Relaxed structures from a DFT study of interstitial H in amorphous In2O3

They can include metastable forms and reference structures, such as a clean host or a free molecule. Learned potentials proposed many of the starting structures, and made any amorphous part.

A periodic cell (HIn72O108, charge +1), relaxed in r2SCAN:
181
Lattice="13.4489 0 0 0 13.4489 0 0 0 13.4489" pbc="T T T"
O 9.11 3.894 0.222
In 2.346 7.648 0.262
In 5.026 10.316 0.271
In 2.193 12.654 0.282
In 13.292 10.464 0.393
O 9.655 0.565 0.506
O 6.771 1.708 0.529
O 4.021 6.463 0.482
In 10.671 8.336 0.849
O 12.117 1.686 0.986
O 7.079 7.502 1.088
O 3.434 11.299 1.138
In 8.49 12.049 1.095
O 3.475 0.625 1.206
In 7.983 5.502 1.177
O 6.973 10.567 1.183
In 11.608 13.089 1.243
In 10.164 2.506 1.335
O 1.377 9.17 1.317
O 1.029 6.361 1.389
O 0.411 12.361 1.42
In 2.246 2.232 1.627
In 12.692 5.042 1.62
O 3.53 3.903 1.77
O 4.444 8.941 1.766
O 12.225 9.487 1.943
O 11.636 6.785 2.022
O 10.316 11.604 1.953
O 0.707 3.636 2.212
In 5.1 7.044 2.166
O 6.206 5.15 2.54
In 7.512 9.09 2.543
In 7.213 1.486 2.602
O 9.559 8.68 2.706
In 2.846 10.001 2.707
O 11.335 3.72 2.757
In 13.44 7.914 2.762
O 7.673 12.973 2.759
O 8.813 2.682 2.919
In 2 5.175 2.94
O 8.938 5.631 3.137
In 12.813 2.274 3.21
O 1.364 1.254 3.317
O 11.982 0.305 3.396
In 11.003 10.249 3.434
In 4.767 3.943 3.511
In 0.551 12.766 3.533
O 3.571 6.396 3.598
O 5.571 2.081 3.693
In 10.433 6.972 3.836
O 0.265 5.986 3.875
O 6.424 7.687 3.858
O 1.371 8.803 4.051
O 2.133 11.546 4.063
In 7.191 5.816 4.324
In 9.852 3.809 4.369
O 7.354 10.145 4.401
O 12.731 11.281 4.411
O 2.907 3.694 4.516
O 11.858 8.431 4.459
O 3.876 9.56 4.557
In 7.637 12.254 4.752
O 9.831 11.28 4.858
O 5.498 12.556 4.873
O 13.354 3.07 5.141
In 2.794 7.675 5.133
In 1.792 1.956 5.292
O 10.979 5.423 5.347
In 11.431 12.747 5.257
O 7.683 0.821 5.449
O 5.481 4.864 5.389
In 5.717 9.177 5.35
In 5.545 1.06 5.515
In 0.834 10.21 5.543
In 3.672 11.851 5.495
O 10.462 2.199 5.602
O 0.151 0.272 5.736
O 8.232 4.643 5.718
In 13.23 5.245 5.73
H 5.048 6.505 5.749
O 9.484 7.728 5.708
In 8.791 9.716 6.031
O 3.346 0.608 6.094
O 4.732 7.321 6.215
In 3.454 4.593 6.407
O 1.967 6.028 6.36
In 11.511 8.301 6.544
In 12.144 2.302 6.82
O 2.067 8.76 6.831
O 12.759 9.91 6.907
O 4.765 10.613 6.896
O 2.038 11.416 6.873
O 7.865 11.45 6.853
In 9.077 1.275 6.971
In 9.41 5.911 7.011
O 7.062 8.73 7.022
O 2.283 2.975 7.135
O 10.597 13.072 7.073
O 5.402 2.338 7.17
In 6.614 4.097 7.153
O 12.915 6.868 7.181
O 12.881 4.144 7.574
In 0.996 13.108 7.553
O 10.175 10.013 7.782
O 4.728 5.092 8.021
In 3.632 1.573 8.148
O 7.456 5.908 8.11
In 5.762 7.197 8.097
O 8.038 2.88 8.155
In 1.353 7.305 8.158
In 3.232 9.926 8.171
In 6.473 10.556 8.166
O 0.015 1.493 8.296
O 10.507 7.343 8.274
O 10.742 1.825 8.444
In 9.314 11.977 8.445
O 10.255 4.681 8.464
O 8.134 0.22 8.578
In 0.971 3.391 8.834
In 12.01 5.712 8.791
In 12.238 10.355 8.816
O 5.241 9 9.025
O 2.413 0.079 9.054
O 13.167 12.191 9.068
O 0.845 5.624 9.32
In 6.808 1.613 9.365
In 9.321 8.704 9.353
O 2.821 8.157 9.517
In 11.939 0.587 9.665
O 4.921 1.013 9.736
O 2.955 3.004 9.66
In 9.664 3.078 9.666
O 0.165 8.915 9.657
O 8.184 10.467 9.678
O 5.817 11.762 9.7
O 2.744 11.005 9.951
In 4.386 4.546 10.067
O 6.313 3.738 10.327
In 7.442 5.6 10.253
O 5.465 6.46 10.268
O 10.455 12.546 10.301
O 11.008 9.525 10.369
In 4.131 12.638 10.402
O 8.228 7.506 10.695
In 1.134 12.541 10.681
O 11.873 6.066 10.902
In 4.724 8.28 10.902
O 0.543 3.421 10.973
In 1.829 9.363 11.017
O 8.098 1.711 11.08
O 8.959 4.459 11.076
O 13.335 0.638 11.208
In 12.449 8.021 11.165
O 10.939 2.03 11.26
In 6.986 11.27 11.316
In 1.01 5.414 11.399
In 2.507 2.256 11.582
O 3.063 4.883 11.703
O 2.773 0.038 11.824
In 9.585 0.456 11.83
In 10.476 10.834 11.946
O 1.006 7.414 11.99
O 6.21 9.402 12.068
O 1.135 11.04 12.217
In 10.458 5.161 12.343
In 7.407 3.144 12.418
O 3.452 8.985 12.355
O 8.598 12.066 12.363
O 5.362 12.289 12.427
In 12.807 2.309 12.461
O 4.409 2.574 12.49
In 7.882 8.155 12.676
O 12.051 9.032 12.839
O 11.865 11.906 12.975
O 6.526 4.891 13.085
O 9.331 9.538 13.14
O 12.178 4.335 13.164
In 5.05 0.747 13.338
O 1.323 2.048 13.251
In 4.431 4.533 13.356
O 9.47 6.696 13.384

A periodic cell (HIn72O108, charge +1), relaxed in HSE06:
181
Lattice="13.4489 0 0 0 13.4489 0 0 0 13.4489" pbc="T T T"
O 9.073 3.888 0.22
In 2.307 7.622 0.251
In 5.089 10.312 0.306
In 2.217 12.559 0.268
In 13.3 10.435 0.407
O 9.672 0.568 0.49
O 6.745 1.698 0.545
O 3.96 6.436 0.541
In 10.694 8.315 0.851
O 12.124 1.672 0.962
O 3.401 0.619 1.146
O 7.082 7.499 1.076
In 8.521 12.063 1.114
In 7.966 5.505 1.175
O 7.035 10.56 1.187
O 3.493 11.278 1.153
In 11.635 13.089 1.229
In 10.184 2.521 1.308
O 1.417 9.167 1.32
O 0.993 6.362 1.416
O 0.434 12.339 1.423
In 2.197 2.229 1.603
In 12.677 5.031 1.601
O 3.511 3.872 1.78
O 4.533 8.965 1.811
O 12.242 9.468 1.961
O 10.343 11.629 1.97
O 11.635 6.768 2.05
O 0.684 3.647 2.236
In 5.084 7.039 2.179
O 6.178 5.152 2.547
In 7.234 1.488 2.596
In 7.512 9.072 2.55
O 9.562 8.679 2.69
In 2.878 9.983 2.715
O 11.337 3.704 2.757
In 13.436 7.896 2.796
O 7.677 12.976 2.765
O 8.843 2.659 2.906
In 1.989 5.172 2.946
O 8.918 5.633 3.135
In 12.807 2.274 3.233
O 1.353 1.264 3.31
O 12.004 0.304 3.406
In 11.01 10.239 3.427
In 4.753 3.923 3.51
In 0.571 12.763 3.538
O 3.547 6.401 3.596
O 5.605 2.089 3.693
In 10.413 6.979 3.836
O 0.303 6.001 3.927
O 6.434 7.678 3.858
O 1.368 8.809 4.059
O 2.154 11.539 4.056
In 7.17 5.803 4.314
In 9.843 3.818 4.354
O 7.347 10.14 4.404
O 12.741 11.285 4.421
O 2.909 3.685 4.529
O 11.843 8.424 4.462
O 3.878 9.532 4.566
In 7.605 12.243 4.752
O 9.842 11.247 4.854
O 5.48 12.561 4.88
In 2.788 7.671 5.133
O 13.337 3.06 5.162
In 11.423 12.726 5.237
In 1.78 1.947 5.298
O 10.964 5.433 5.331
In 5.716 9.168 5.345
O 5.472 4.857 5.38
O 7.672 0.792 5.465
In 5.544 1.064 5.503
In 0.833 10.21 5.549
In 3.66 11.864 5.508
O 10.432 2.249 5.63
O 0.217 0.26 5.725
O 8.222 4.667 5.715
In 13.206 5.242 5.737
O 9.49 7.75 5.716
H 5.043 6.493 5.755
In 8.788 9.725 6.042
O 3.356 0.618 6.091
O 4.742 7.311 6.216
In 3.454 4.583 6.406
O 1.996 6.035 6.377
In 11.512 8.298 6.541
In 12.108 2.335 6.838
O 2.063 8.767 6.824
O 12.766 9.886 6.925
O 4.75 10.621 6.905
O 2.025 11.421 6.871
O 7.857 11.442 6.859
In 9.065 1.27 6.964
In 9.405 5.926 7
O 7.046 8.744 7.01
O 10.571 13.082 7.028
O 5.391 2.352 7.138
O 2.28 2.973 7.14
In 6.612 4.097 7.141
O 12.909 6.866 7.185
O 12.876 4.156 7.581
In 0.987 13.111 7.562
O 10.179 10.042 7.811
O 4.736 5.078 8.012
In 3.634 1.578 8.133
O 7.452 5.911 8.101
In 5.769 7.202 8.086
In 1.369 7.298 8.128
O 8.024 2.877 8.156
In 3.22 9.932 8.164
In 6.462 10.555 8.168
O 13.434 1.496 8.284
O 10.491 7.362 8.264
O 10.728 1.818 8.449
O 10.26 4.694 8.438
In 9.309 11.984 8.438
O 8.145 0.227 8.584
In 0.964 3.379 8.821
In 12.001 5.729 8.791
In 12.249 10.35 8.827
O 2.401 0.098 9.047
O 5.245 8.99 9.021
O 13.159 12.195 9.079
O 0.849 5.641 9.289
In 6.822 1.613 9.378
In 9.345 8.723 9.381
O 2.81 8.181 9.489
In 9.666 3.099 9.639
In 11.932 0.604 9.681
O 4.934 0.995 9.687
O 2.955 3.005 9.667
O 0.166 8.945 9.706
O 8.181 10.472 9.681
O 5.799 11.736 9.717
O 2.738 11.02 9.943
In 4.42 4.536 10.046
In 7.452 5.613 10.233
O 5.483 6.472 10.245
O 6.327 3.749 10.332
O 10.446 12.569 10.312
O 11.025 9.541 10.395
In 4.126 12.647 10.393
O 8.239 7.511 10.704
In 1.125 12.547 10.682
O 0.519 3.467 10.929
O 11.804 6.1 10.877
In 4.743 8.284 10.894
In 1.85 9.371 11.009
O 8.061 1.704 11.111
O 8.955 4.46 11.053
O 13.339 0.655 11.21
O 10.927 2.028 11.239
In 12.466 8.008 11.177
In 1.125 5.412 11.326
In 6.982 11.277 11.319
In 2.526 2.23 11.567
O 3.14 4.923 11.672
O 2.754 0.03 11.817
In 9.564 0.471 11.825
In 10.464 10.865 11.937
O 1.024 7.369 11.972
O 6.218 9.41 12.083
O 1.158 11.049 12.232
In 10.426 5.176 12.327
O 3.448 8.933 12.335
In 12.801 2.345 12.436
In 7.383 3.141 12.435
O 8.595 12.064 12.372
O 5.363 12.309 12.43
O 4.403 2.565 12.494
In 7.906 8.167 12.683
O 12.122 8.95 12.885
O 11.876 11.855 12.997
O 6.493 4.862 13.12
O 9.387 9.511 13.109
O 1.323 2.248 13.207
O 12.076 4.298 13.193
In 5.032 0.748 13.357
In 4.411 4.525 13.374
O 9.467 6.688 13.396

A periodic cell (HIn72O108, charge -1), relaxed in r2SCAN:
181
Lattice="13.4489 0 0 0 13.4489 0 0 0 13.4489" pbc="T T T"
O 9.395 6.694 0.05
In 5.131 0.608 0.177
O 8.997 3.857 0.188
In 5.053 10.253 0.305
In 2.225 12.535 0.306
In 2.415 7.725 0.357
In 13.275 10.471 0.391
O 9.75 0.601 0.496
O 4.023 6.432 0.463
O 6.888 1.535 0.681
In 10.708 8.318 0.839
O 12.255 1.712 0.914
O 7.013 7.479 1.12
In 8.557 11.967 1.105
O 3.328 0.672 1.159
In 10.294 2.596 1.212
In 7.938 5.459 1.215
O 6.994 10.497 1.225
In 11.674 13.148 1.199
O 1.397 9.285 1.317
O 3.606 11.383 1.264
O 1.027 6.441 1.448
O 0.412 12.375 1.458
In 2.081 2.271 1.553
In 12.691 5.084 1.579
O 4.263 8.84 1.697
O 3.489 3.858 1.751
O 10.415 11.621 1.928
O 12.242 9.469 1.951
O 11.623 6.789 2.053
O 0.661 3.695 2.238
In 5.066 7.006 2.185
O 6.14 5.071 2.517
In 7.53 9.021 2.595
O 9.581 8.688 2.702
In 2.845 10.043 2.748
In 7.396 1.397 2.759
O 11.349 3.763 2.754
In 0 7.927 2.827
O 7.737 12.854 2.774
O 8.925 2.683 2.854
In 1.993 5.199 2.966
O 8.852 5.647 3.188
O 1.317 1.336 3.318
In 12.783 2.34 3.322
O 11.96 0.363 3.411
In 4.74 3.752 3.447
In 11.025 10.258 3.438
O 5.571 1.906 3.608
O 3.55 6.413 3.615
In 0.558 12.812 3.564
O 6.39 7.644 3.847
O 0.268 6.011 3.904
In 10.41 6.978 3.852
O 1.416 8.815 4.087
O 2.128 11.573 4.077
In 9.825 3.849 4.334
In 7.035 5.747 4.37
O 7.344 10.069 4.447
O 12.719 11.303 4.436
O 2.86 3.7 4.485
O 11.858 8.455 4.476
O 3.939 9.651 4.552
O 9.82 11.273 4.846
In 7.64 12.182 4.769
O 5.53 12.519 4.889
In 2.907 7.722 5.188
In 11.412 12.793 5.239
O 7.719 0.828 5.325
In 1.753 1.984 5.344
O 13.296 3.138 5.266
O 5.499 4.516 5.316
O 10.973 5.413 5.338
In 5.717 9.089 5.428
In 5.553 1.027 5.509
In 3.689 11.825 5.502
O 0.278 0.238 5.634
O 10.418 2.289 5.649
In 0.817 10.214 5.578
O 8.202 4.642 5.725
O 9.497 7.729 5.703
In 13.274 5.324 5.772
O 3.399 0.617 6.058
In 8.798 9.7 6.059
In 3.521 4.672 6.308
O 4.721 7.397 6.264
O 1.982 6.05 6.388
In 11.495 8.345 6.575
O 2.043 8.794 6.845
In 9.044 1.25 6.948
O 2.036 11.43 6.888
O 7.861 11.445 6.864
In 11.912 2.747 7.018
In 9.403 5.882 6.989
O 12.767 9.936 6.993
O 4.767 10.654 6.957
O 10.539 13.048 7.04
O 2.395 2.988 7.142
O 12.895 6.919 7.13
O 7.129 8.732 7.093
In 6.628 4.04 7.17
O 5.548 2.144 7.293
In 0.928 13.119 7.511
O 13.142 4.336 7.755
O 10.165 9.972 7.788
O 4.828 5.017 7.911
In 5.76 7.181 8.025
In 3.671 1.496 8.134
O 7.485 5.88 8.142
In 1.388 7.281 8.115
O 13.32 1.534 8.157
O 8.065 2.866 8.165
O 10.457 4.47 8.207
In 3.219 9.96 8.199
In 6.481 10.549 8.203
O 10.428 7.275 8.257
O 8.082 0.198 8.539
O 10.65 1.764 8.469
In 9.296 11.965 8.456
In 1.018 3.141 8.877
In 11.928 5.771 8.907
In 12.19 10.445 8.887
O 2.294 0.157 8.995
O 5.268 9.002 9.034
O 13.136 12.289 9.07
In 6.767 1.6 9.352
H 2.494 5.499 9.369
In 9.297 8.623 9.4
O 2.779 8.276 9.536
In 11.927 0.606 9.658
O 2.953 2.869 9.704
In 9.64 3.088 9.659
O 0.214 6.628 9.699
O 8.213 10.438 9.696
O 4.883 0.973 9.818
O 5.905 11.776 9.765
In 4.287 4.585 9.909
O 0.159 9.441 10.019
O 2.815 11.109 9.997
O 5.374 6.461 10.213
O 6.2 3.709 10.255
In 7.32 5.567 10.296
O 10.455 12.541 10.291
O 10.961 9.476 10.361
In 4.236 12.6 10.562
O 0.27 3.831 10.743
O 8.126 7.478 10.74
In 1.178 12.631 10.656
O 11.332 6.309 10.925
In 4.749 8.309 10.886
O 8.901 4.451 10.989
O 13.417 0.807 11.117
O 8.028 1.66 11.116
In 1.41 5.565 11.102
In 12.586 7.961 11.127
In 1.899 9.482 11.115
O 10.931 2.039 11.228
In 7.061 11.224 11.361
In 2.902 2.215 11.665
In 9.592 0.469 11.84
O 3.189 4.608 11.76
O 2.816 0.056 11.866
In 10.527 10.779 11.94
O 1.201 7.444 12.06
O 6.251 9.384 12.096
In 12.876 2.497 12.328
In 10.302 5.196 12.339
O 1.232 11.202 12.323
O 3.548 9.079 12.382
O 8.653 12.053 12.399
In 7.225 3.001 12.485
O 5.412 12.242 12.516
O 4.779 2.467 12.629
In 7.887 8.127 12.731
O 12.094 8.997 12.819
O 11.901 11.908 12.934
O 6.54 4.888 13.035
O 1.424 2.476 13.061
O 9.347 9.532 13.165
O 11.915 4.25 13.267
In 4.492 4.506 13.414

A periodic cell (HIn72O108, charge -1), relaxed in HSE06:
181
Lattice="13.4489 0 0 0 13.4489 0 0 0 13.4489" pbc="T T T"
O 9.405 6.674 0.048
In 5.106 0.618 0.153
O 9.003 3.849 0.202
In 2.374 7.69 0.331
In 5.082 10.26 0.319
In 2.221 12.526 0.3
In 13.293 10.441 0.392
O 9.739 0.577 0.479
O 3.981 6.424 0.512
O 6.844 1.542 0.7
In 10.731 8.294 0.836
O 12.214 1.698 0.881
O 3.31 0.668 1.138
O 7.029 7.477 1.11
In 8.575 11.998 1.12
In 10.271 2.565 1.228
In 7.938 5.465 1.218
O 7.037 10.51 1.223
O 3.601 11.369 1.236
In 11.691 13.134 1.185
O 1.435 9.271 1.303
In 2.076 2.272 1.55
O 0.996 6.437 1.466
O 0.413 12.365 1.465
In 12.677 5.069 1.562
O 4.356 8.883 1.739
O 3.486 3.844 1.767
O 12.262 9.453 1.959
O 10.424 11.646 1.954
O 11.623 6.769 2.072
O 0.653 3.702 2.24
In 5.06 7.015 2.195
O 6.125 5.087 2.534
In 7.533 9.023 2.587
O 11.347 3.736 2.744
O 9.583 8.681 2.685
In 2.864 10.038 2.739
In 7.372 1.403 2.756
O 7.748 12.872 2.788
O 8.927 2.651 2.874
In 13.443 7.906 2.853
In 1.983 5.202 2.973
O 8.844 5.64 3.186
O 1.311 1.347 3.306
In 12.791 2.348 3.34
O 11.974 0.373 3.428
In 11.03 10.241 3.424
In 4.734 3.765 3.465
O 5.593 1.941 3.648
O 3.524 6.436 3.606
In 0.564 12.82 3.578
O 6.404 7.645 3.841
O 0.296 6.019 3.944
In 10.396 6.983 3.85
O 1.408 8.826 4.085
O 2.135 11.573 4.059
In 9.822 3.855 4.328
In 7.028 5.75 4.365
O 7.337 10.07 4.442
O 2.864 3.71 4.5
O 11.845 8.453 4.473
O 12.713 11.322 4.457
O 3.93 9.656 4.561
O 9.812 11.239 4.829
In 7.609 12.175 4.77
O 5.514 12.525 4.889
In 2.896 7.727 5.189
In 11.344 12.766 5.192
In 1.774 1.98 5.341
O 13.299 3.14 5.268
O 5.487 4.546 5.323
O 10.955 5.424 5.32
O 7.712 0.797 5.363
In 5.709 9.084 5.409
In 5.559 1.024 5.522
In 3.681 11.825 5.499
O 0.366 0.272 5.632
In 0.811 10.216 5.575
O 10.401 2.329 5.669
O 8.192 4.668 5.725
O 9.503 7.747 5.705
In 13.267 5.316 5.785
O 3.426 0.625 6.065
In 8.784 9.705 6.067
In 3.516 4.675 6.326
O 4.709 7.414 6.259
O 1.99 6.056 6.414
In 11.49 8.344 6.568
O 2.033 8.801 6.835
O 2.021 11.434 6.873
O 7.849 11.44 6.87
In 9.041 1.26 6.953
In 11.932 2.717 7.002
In 9.398 5.899 6.98
O 12.778 9.902 7.007
O 4.749 10.668 6.973
O 10.515 13.061 6.996
O 2.396 2.985 7.144
O 12.879 6.911 7.122
O 7.105 8.743 7.063
In 6.623 4.049 7.165
O 5.548 2.17 7.279
In 0.925 13.12 7.511
O 13.12 4.318 7.756
O 10.167 9.998 7.792
O 4.826 5.025 7.919
In 5.747 7.181 8.009
In 3.679 1.499 8.129
O 7.473 5.894 8.128
In 1.379 7.301 8.104
O 13.313 1.528 8.165
O 8.062 2.877 8.172
O 10.437 4.517 8.219
O 10.418 7.3 8.249
In 3.203 9.974 8.185
In 6.47 10.536 8.2
In 9.29 11.97 8.443
O 10.66 1.781 8.46
O 8.107 0.217 8.56
In 1.024 3.128 8.862
In 11.924 5.793 8.888
In 12.217 10.43 8.893
O 2.274 0.184 8.984
O 5.284 8.975 9.031
O 13.131 12.286 9.067
In 6.783 1.618 9.364
H 2.517 5.5 9.379
In 9.322 8.645 9.42
O 2.771 8.309 9.508
In 9.659 3.118 9.633
In 11.914 0.608 9.66
O 2.967 2.869 9.707
O 0.221 6.617 9.673
O 8.216 10.441 9.691
O 4.912 0.93 9.754
O 5.883 11.716 9.789
In 4.311 4.581 9.922
O 0.163 9.428 10.047
O 2.81 11.133 9.984
O 5.391 6.462 10.227
O 6.215 3.725 10.254
In 7.339 5.576 10.263
O 10.441 12.564 10.294
O 10.978 9.502 10.372
In 4.245 12.604 10.565
In 1.183 12.652 10.647
O 0.318 3.799 10.738
O 8.149 7.478 10.743
O 11.35 6.303 10.916
In 4.772 8.313 10.882
O 8.905 4.453 10.984
O 13.382 0.786 11.127
In 1.43 5.547 11.059
In 12.615 7.937 11.14
In 1.921 9.5 11.101
O 7.975 1.642 11.163
O 10.906 2.04 11.208
In 7.065 11.215 11.364
In 2.873 2.235 11.669
O 2.817 0.066 11.849
In 9.566 0.476 11.826
O 3.203 4.613 11.764
In 10.514 10.796 11.934
O 1.213 7.398 12.034
O 6.264 9.384 12.112
In 12.864 2.493 12.32
In 10.306 5.194 12.328
O 1.234 11.21 12.315
O 3.549 9.044 12.364
O 8.654 12.038 12.401
In 7.23 3 12.522
O 5.415 12.258 12.513
O 4.742 2.466 12.626
In 7.91 8.124 12.731
O 12.149 8.928 12.849
O 11.902 11.852 12.963
O 1.404 2.462 13.068
O 6.519 4.846 13.099
O 9.393 9.495 13.137
O 11.932 4.267 13.237
In 4.472 4.506 13.432

A periodic cell (HIn72O108, charge +1), relaxed in r2SCAN:
181
Lattice="13.4489 0 0 0 13.4489 0 0 0 13.4489" pbc="T T T"
O 9.084 3.9 0.222
In 2.356 7.677 0.315
In 5.008 10.278 0.273
In 2.189 12.594 0.261
In 13.269 10.451 0.403
O 9.656 0.564 0.526
O 6.751 1.674 0.519
O 3.99 6.431 0.458
In 10.682 8.316 0.874
O 12.12 1.693 0.983
O 7.06 7.503 1.093
In 8.494 11.976 1.112
O 3.39 0.634 1.17
In 7.952 5.495 1.198
O 6.935 10.536 1.225
O 3.478 11.324 1.167
In 11.596 13.088 1.229
In 10.15 2.514 1.323
O 1.361 9.21 1.311
O 0.397 12.356 1.404
O 1.002 6.39 1.485
In 2.182 2.245 1.613
In 12.68 5.031 1.566
O 3.49 3.895 1.741
O 4.302 8.865 1.692
O 10.337 11.574 1.943
O 12.231 9.45 1.963
O 11.647 6.751 2.083
In 5.08 7.024 2.146
O 0.667 3.671 2.268
O 6.176 5.143 2.514
In 7.22 1.423 2.575
In 7.501 9.073 2.586
O 9.552 8.678 2.717
In 2.831 10.027 2.711
O 11.298 3.733 2.756
In 0.003 7.896 2.844
O 7.72 12.926 2.782
O 8.777 2.671 2.897
In 2.004 5.175 2.996
In 12.757 2.258 3.185
O 8.861 5.636 3.173
O 1.305 1.251 3.296
O 11.956 0.279 3.386
In 4.776 3.858 3.424
In 11.012 10.235 3.439
In 0.524 12.75 3.513
O 5.505 1.965 3.571
O 3.585 6.399 3.6
In 10.369 6.976 3.834
O 6.391 7.701 3.844
O 0.475 6.071 4.138
O 1.443 8.813 4.053
O 2.109 11.565 4.063
In 9.77 3.805 4.359
In 7.072 5.817 4.364
O 11.87 8.395 4.448
O 12.733 11.258 4.427
O 2.906 3.647 4.484
O 3.95 9.672 4.526
O 7.362 10.128 4.457
In 7.601 12.251 4.785
O 9.847 11.265 4.861
O 5.482 12.571 4.855
O 13.282 3.024 5.124
In 2.962 7.746 5.119
In 1.743 1.935 5.268
O 5.544 4.634 5.302
O 10.914 5.417 5.318
In 11.421 12.728 5.255
In 5.745 9.152 5.433
O 7.631 0.844 5.457
In 5.489 1.078 5.462
In 3.679 11.818 5.48
O 10.413 2.219 5.613
In 0.847 10.192 5.551
O 8.228 4.69 5.739
In 13.003 5.13 5.681
O 9.514 7.753 5.726
O 0.085 0.276 5.759
O 3.286 0.582 6.073
In 8.829 9.749 6.069
O 4.737 7.527 6.33
In 3.671 4.346 6.363
In 11.551 8.256 6.525
O 2.498 6.105 6.72
In 12.119 2.203 6.82
O 2.044 8.752 6.819
O 12.785 9.85 6.935
O 4.799 10.662 6.928
O 2.042 11.402 6.872
O 7.883 11.49 6.87
In 9.043 1.263 6.969
O 5.221 2.448 7.026
In 9.384 5.952 7.034
O 2.228 2.961 7.096
H 3.302 6.526 7.09
O 12.952 6.792 7.125
O 10.589 13.092 7.065
In 6.651 4.091 7.155
O 7.197 8.77 7.152
In 0.984 13.079 7.547
O 12.828 4.093 7.558
O 10.193 10.057 7.822
O 4.826 5.053 8.007
In 3.586 1.54 8.116
O 7.484 5.922 8.139
In 5.798 7.229 8.063
O 7.994 2.844 8.167
In 1.246 7.421 8.232
In 3.279 9.889 8.159
In 6.498 10.587 8.204
O 0.006 1.466 8.312
O 10.55 7.36 8.274
O 10.722 1.809 8.461
O 10.232 4.688 8.46
In 9.325 11.996 8.478
O 8.136 0.224 8.603
In 0.952 3.396 8.797
In 12.002 5.688 8.796
In 12.207 10.347 8.822
O 2.392 0.062 9.055
O 5.258 9.034 9.063
O 13.152 12.174 9.076
O 0.776 5.662 9.309
In 9.299 8.704 9.341
In 6.812 1.585 9.435
O 2.814 8.161 9.526
O 2.943 3.004 9.614
In 11.939 0.589 9.691
O 4.902 1.012 9.675
In 9.656 3.079 9.663
O 0.154 8.9 9.667
O 8.204 10.486 9.725
O 5.853 11.824 9.719
O 2.749 10.997 9.944
In 4.405 4.528 10.025
In 7.428 5.607 10.268
O 5.459 6.455 10.254
O 10.458 12.549 10.325
O 6.318 3.716 10.354
O 11 9.501 10.386
In 4.123 12.636 10.396
O 8.249 7.501 10.721
In 1.131 12.539 10.673
O 0.504 3.442 10.91
O 11.819 6.071 10.903
In 4.732 8.27 10.906
In 1.841 9.369 11.029
O 8.098 1.695 11.117
O 8.94 4.447 11.072
O 13.34 0.633 11.234
In 12.439 8.001 11.183
O 10.932 2.026 11.266
In 6.975 11.273 11.343
In 1.036 5.413 11.371
In 2.51 2.275 11.55
O 3.067 4.844 11.654
O 2.759 0.053 11.82
In 9.588 0.445 11.856
O 1.008 7.4 12.016
In 10.459 10.812 11.953
O 6.215 9.397 12.085
O 1.138 11.046 12.226
In 10.419 5.173 12.335
In 12.796 2.333 12.435
In 7.376 3.137 12.429
O 3.458 8.988 12.354
O 8.593 12.057 12.394
O 5.334 12.28 12.434
O 4.421 2.555 12.463
In 7.888 8.159 12.698
O 12.039 9.016 12.852
O 11.855 11.892 12.969
O 12.14 4.332 13.142
O 6.508 4.892 13.083
O 1.313 2.254 13.213
O 9.326 9.546 13.194
In 4.41 4.514 13.329
In 5.009 0.732 13.353
O 9.47 6.697 13.421
